Relaxed structures: C2/c SrGeO3(10-1) on Pnma GeSe(100)

1 cell of SrGeO3(10-1) on 6 of GeSe(100), with [010] along [010]; the film is strained by +4.7% and +1.9% in the plane and −1.6% along its normal. The learned potential PET-MAD placed the film on the substrate, for up to three pairs of terminations. DFT then relaxed up to 6 Å on each side of the interface, with the rest of the substrate held and the rest of the film rigid, and the same atoms of each slab alone.

The interface (84 Ge, 72 O, 60 Se and 24 Sr atoms), relaxed in r2SCAN+rVV10:
240
Lattice="7.5709 0 0 0 13.7133 0 0 0 60.48" pbc="T T F"
Ge 2.833 2.819 7.177
Ge 6.619 2.819 7.177
Ge 2.833 7.39 7.177
Ge 6.619 7.39 7.177
Ge 2.833 11.962 7.177
Ge 6.619 11.962 7.177
Se 0.943 4.536 7.388
Se 4.729 4.536 7.388
Se 0.943 9.107 7.388
Se 4.729 9.107 7.388
Se 0.943 13.678 7.388
Se 4.729 13.678 7.388
Se 2.837 2.262 9.649
Se 6.622 2.262 9.649
Se 2.837 6.833 9.649
Se 6.622 6.833 9.649
Se 2.837 11.404 9.649
Se 6.622 11.404 9.649
Ge 0.944 0.552 9.865
Ge 4.729 0.552 9.865
Ge 0.944 5.123 9.865
Ge 4.729 5.123 9.865
Ge 0.944 9.694 9.865
Ge 4.729 9.694 9.865
Ge 2.839 4.04 12.693
Ge 6.625 4.04 12.693
Ge 2.839 8.611 12.693
Ge 6.625 8.611 12.693
Ge 2.839 13.182 12.693
Ge 6.625 13.182 12.693
Se 0.946 2.337 12.961
Se 4.732 2.337 12.961
Se 0.946 6.908 12.961
Se 4.732 6.908 12.961
Se 0.946 11.479 12.961
Se 4.732 11.479 12.961
Se 2.839 0.052 15.189
Se 6.625 0.052 15.189
Se 2.839 4.623 15.189
Se 6.625 4.623 15.189
Se 2.839 9.194 15.189
Se 6.625 9.194 15.189
Ge 0.946 1.754 15.457
Ge 4.732 1.754 15.457
Ge 0.946 6.325 15.457
Ge 4.732 6.325 15.457
Ge 0.946 10.896 15.457
Ge 4.732 10.896 15.457
Ge 2.839 2.817 18.145
Ge 6.625 2.817 18.145
Ge 2.839 7.388 18.145
Ge 6.625 7.388 18.145
Ge 2.839 11.959 18.145
Ge 6.625 11.959 18.145
Se 0.946 4.519 18.413
Se 4.732 4.519 18.413
Se 0.946 9.091 18.413
Se 4.732 9.091 18.413
Se 0.946 13.662 18.413
Se 4.732 13.662 18.413
Se 2.839 2.234 20.641
Se 6.625 2.234 20.641
Se 2.839 6.805 20.641
Se 6.625 6.805 20.641
Se 2.839 11.376 20.641
Se 6.625 11.376 20.641
Ge 0.946 0.531 20.909
Ge 4.732 0.531 20.909
Ge 0.946 5.103 20.909
Ge 4.732 5.103 20.909
Ge 0.946 9.674 20.909
Ge 4.732 9.674 20.909
Ge 2.839 4.04 23.597
Ge 6.625 4.04 23.597
Ge 2.839 8.611 23.597
Ge 6.625 8.611 23.597
Ge 2.839 13.182 23.597
Ge 6.625 13.182 23.597
Se 0.946 2.337 23.865
Se 4.732 2.337 23.865
Se 0.946 6.908 23.865
Se 4.732 6.908 23.865
Se 0.946 11.479 23.865
Se 4.732 11.479 23.865
Se 2.839 0.052 26.093
Se 6.625 0.052 26.093
Se 2.839 4.623 26.093
Se 6.625 4.623 26.093
Se 2.839 9.194 26.093
Se 6.625 9.194 26.093
Ge 0.946 1.754 26.361
Ge 4.732 1.754 26.361
Ge 0.946 6.325 26.361
Ge 4.732 6.325 26.361
Ge 0.946 10.896 26.361
Ge 4.732 10.896 26.361
Ge 6.657 2.961 29.012
Ge 2.833 2.945 29.079
Ge 6.684 12.045 29.069
Ge 6.63 7.521 29.188
Ge 2.892 11.986 29.159
Se 1.015 0.046 29.338
Se 0.963 4.625 29.28
Se 4.734 4.663 29.331
Ge 2.92 7.483 29.291
Se 4.782 9.186 29.349
Se 4.765 0.018 29.375
Se 0.999 9.202 29.434
Se 6.658 2.334 31.526
Se 2.875 2.316 31.633
Se 6.76 11.572 31.557
Se 6.647 6.806 31.727
Se 2.871 11.545 31.661
Ge 0.97 0.625 31.787
Ge 4.77 0.667 31.782
Ge 4.679 5.133 31.805
Se 2.87 6.899 31.807
Ge 1.021 9.809 31.865
Ge 0.896 5.021 31.961
Ge 4.864 10 32.138
O 7.238 4.62 33.897
O 5.068 11.059 33.881
Sr 6.258 13.199 34.716
Sr 5.798 6.374 34.876
Ge 0.011 3.404 35.053
Ge 4.459 10.162 35.215
O 7.104 1.761 35.317
O 1.786 3.294 35.327
O 2.68 10.194 35.309
O 3.638 5.657 35.532
O 0.808 12.527 35.507
O 4.857 8.534 35.603
Ge 2.873 4.332 36.298
Ge 1.576 11.215 36.295
Sr 2.104 0.938 36.355
Sr 2.348 7.752 36.377
O 6.815 4.217 36.504
O 5.221 11.119 36.53
O 4.76 0.126 36.912
O 7.268 6.96 36.986
O 3.626 3.126 37.275
O 0.826 10 37.261
O 2.628 12.144 37.445
O 1.821 5.259 37.457
Ge 0.037 5.376 37.616
Ge 4.411 12.293 37.617
Sr 5.848 2.24 37.808
Sr 6.197 9.084 37.855
O 0.967 1.474 38.381
O 3.461 8.351 38.402
O 7.305 4.687 39.152
O 4.695 11.621 39.162
Sr 2.315 3.743 39.599
Sr 2.137 10.601 39.598
Ge 0.664 0.624 39.845
Ge 3.786 7.481 39.845
O 6.433 0.709 40.012
O 5.588 7.569 40.011
O 4.595 2.815 40.145
O 7.423 9.679 40.149
O 3.381 5.885 40.333
O 1.067 12.739 40.328
O 1.445 1.63 41.126
Ge 5.345 1.626 41.128
Sr 6.015 5.054 41.131
O 3.006 8.489 41.126
Ge 6.677 8.484 41.128
Sr 6.008 11.91 41.129
O 1.061 4.23 41.924
O 3.393 11.089 41.925
O 4.596 0.434 42.11
O 7.425 7.29 42.107
O 6.431 2.546 42.242
O 5.589 9.398 42.245
Ge 0.663 2.632 42.41
Ge 3.787 9.49 42.41
Sr 2.138 6.366 42.656
Sr 2.314 13.224 42.657
O 4.781 5.461 43.185
O 7.239 12.316 43.185
O 0.995 1.778 43.861
O 3.451 8.64 43.863
Sr 5.922 0.872 44.392
Sr 6.1 7.728 44.392
Ge 4.449 4.609 44.639
Ge 0.001 11.467 44.638
O 2.648 4.694 44.806
O 1.802 11.554 44.804
O 0.809 6.8 44.938
O 3.638 13.664 44.942
O 4.853 3.011 45.121
O 7.167 9.871 45.126
Sr 2.222 2.182 45.922
Ge 1.559 5.611 45.921
O 5.231 5.615 45.919
Sr 2.23 9.04 45.924
Ge 2.892 12.469 45.921
O 6.792 12.474 45.919
O 7.179 1.361 46.719
O 4.847 8.215 46.717
O 0.811 4.419 46.903
O 3.639 11.275 46.9
O 2.646 6.531 47.036
O 1.803 13.383 47.039
Ge 4.448 6.617 47.203
Ge 0.001 13.475 47.203
Sr 5.924 10.351 47.449
Sr 6.099 3.496 47.45
O 3.523 2.564 47.886
O 0.93 9.432 47.889
O 4.747 5.759 48.657
O 7.269 12.621 48.659
Sr 2.037 5.003 49.239
Sr 2.413 11.856 49.238
Ge 3.817 1.881 49.423
Ge 0.635 8.741 49.424
O 5.597 2.006 49.588
O 6.426 8.859 49.589
O 7.379 4.137 49.891
O 4.638 10.985 49.884
O 3.455 0.305 50.059
O 1.004 7.165 50.052
O 2.999 3.016 50.539
O 1.45 9.875 50.543
Sr 5.851 6.278 50.668
Sr 6.167 13.138 50.67
Ge 6.579 2.913 50.813
Ge 5.441 9.768 50.81
O 7.332 1.572 51.575
O 4.691 8.428 51.577
O 3.3 5.535 51.669
O 1.149 12.393 51.674
O 5.475 3.923 51.795
O 6.541 10.782 51.791
Ge 3.675 3.876 52.034
Ge 0.769 10.734 52.036
Sr 1.985 0.999 52.093
Sr 2.467 7.859 52.092
O 3.086 2.846 53.236
O 1.35 9.7 53.238

The strained slab of C2/c SrGeO3(10-1) alone (24 Ge, 72 O and 24 Sr atoms), relaxed in r2SCAN+rVV10:
120
Lattice="7.5709 0 0 0 13.7133 0 0 0 33.6" pbc="T T F"
O 6.916 4.445 7.091
O 5.141 11.304 7.089
Sr 5.805 6.296 8.226
Sr 6.257 13.152 8.225
Ge 7.488 3.41 8.299
Ge 4.572 10.266 8.296
O 1.715 3.372 8.542
O 2.775 10.228 8.543
O 7.106 1.753 8.675
O 4.955 8.61 8.672
O 3.585 5.707 8.758
O 0.906 12.564 8.759
Ge 2.824 4.371 9.525
Ge 1.667 11.229 9.525
Sr 2.095 1 9.652
Sr 2.396 7.856 9.651
O 6.809 4.273 9.791
O 5.254 11.129 9.788
O 4.796 0.128 10.265
O 7.27 6.986 10.264
O 3.612 3.145 10.457
O 0.879 10.004 10.46
O 1.836 5.288 10.738
O 2.658 12.146 10.737
Ge 0.055 5.409 10.906
Ge 4.439 12.264 10.905
Sr 5.847 2.282 11.089
Sr 6.216 9.141 11.09
O 0.986 1.531 11.666
O 3.505 8.385 11.665
O 7.335 4.72 12.443
O 4.73 11.571 12.44
Sr 2.336 3.79 12.876
Sr 2.159 10.647 12.875
Ge 0.685 0.671 13.122
Ge 3.808 7.528 13.122
O 6.455 0.755 13.289
O 5.609 7.616 13.287
O 4.616 2.862 13.421
O 7.445 9.726 13.426
O 3.403 5.932 13.61
O 1.089 12.786 13.604
O 1.466 1.676 14.402
Ge 5.366 1.673 14.405
Sr 6.037 5.101 14.407
O 3.028 8.536 14.402
Ge 6.699 8.531 14.405
Sr 6.029 11.957 14.405
O 1.083 4.277 15.201
O 3.415 11.136 15.202
O 4.618 0.481 15.387
O 7.446 7.336 15.384
O 6.453 2.593 15.519
O 5.61 9.445 15.522
Ge 0.684 2.678 15.686
Ge 3.808 9.537 15.687
Sr 2.16 6.413 15.933
Sr 2.335 13.271 15.934
O 4.802 5.508 16.462
O 7.261 12.363 16.462
O 1.016 1.825 17.138
O 3.473 8.687 17.14
Sr 5.944 0.919 17.669
Sr 6.122 7.775 17.669
Ge 4.471 4.656 17.916
Ge 0.022 11.513 17.915
O 2.669 4.741 18.082
O 1.824 11.601 18.081
O 0.831 6.847 18.215
O 3.659 13.711 18.219
O 4.874 3.058 18.398
O 7.188 9.918 18.403
Sr 2.244 2.228 19.199
Ge 1.581 5.658 19.198
O 5.252 5.662 19.196
Sr 2.251 9.086 19.201
Ge 2.913 12.516 19.198
O 6.813 12.521 19.196
O 7.2 1.408 19.995
O 4.868 8.262 19.994
O 0.832 4.466 20.18
O 3.661 11.322 20.177
O 2.667 6.578 20.312
O 1.825 13.43 20.316
Ge 4.47 6.664 20.48
Ge 0.023 13.522 20.48
Sr 6.121 3.543 20.727
Sr 5.945 10.398 20.726
O 3.545 2.611 21.163
O 0.951 9.479 21.166
O 4.769 5.806 21.934
O 7.291 12.668 21.935
Sr 2.058 5.05 22.515
Sr 2.435 11.903 22.515
Ge 3.838 1.927 22.7
Ge 0.656 8.788 22.701
O 5.619 2.053 22.865
O 6.447 8.905 22.866
O 7.401 4.184 23.168
O 4.659 11.032 23.161
O 3.477 0.352 23.336
O 1.026 7.212 23.329
O 3.021 3.063 23.816
O 1.471 9.922 23.82
Sr 5.872 6.325 23.945
Sr 6.188 13.185 23.947
Ge 6.6 2.96 24.09
Ge 5.463 9.815 24.087
O 7.353 1.619 24.852
O 3.321 5.582 24.946
O 4.713 8.475 24.854
O 1.171 12.44 24.951
O 5.496 3.97 25.072
O 6.563 10.829 25.068
Ge 3.696 3.923 25.311
Ge 0.79 10.781 25.313
Sr 2.006 1.046 25.37
Sr 2.488 7.906 25.369
O 3.107 2.893 26.513
O 1.372 9.747 26.515
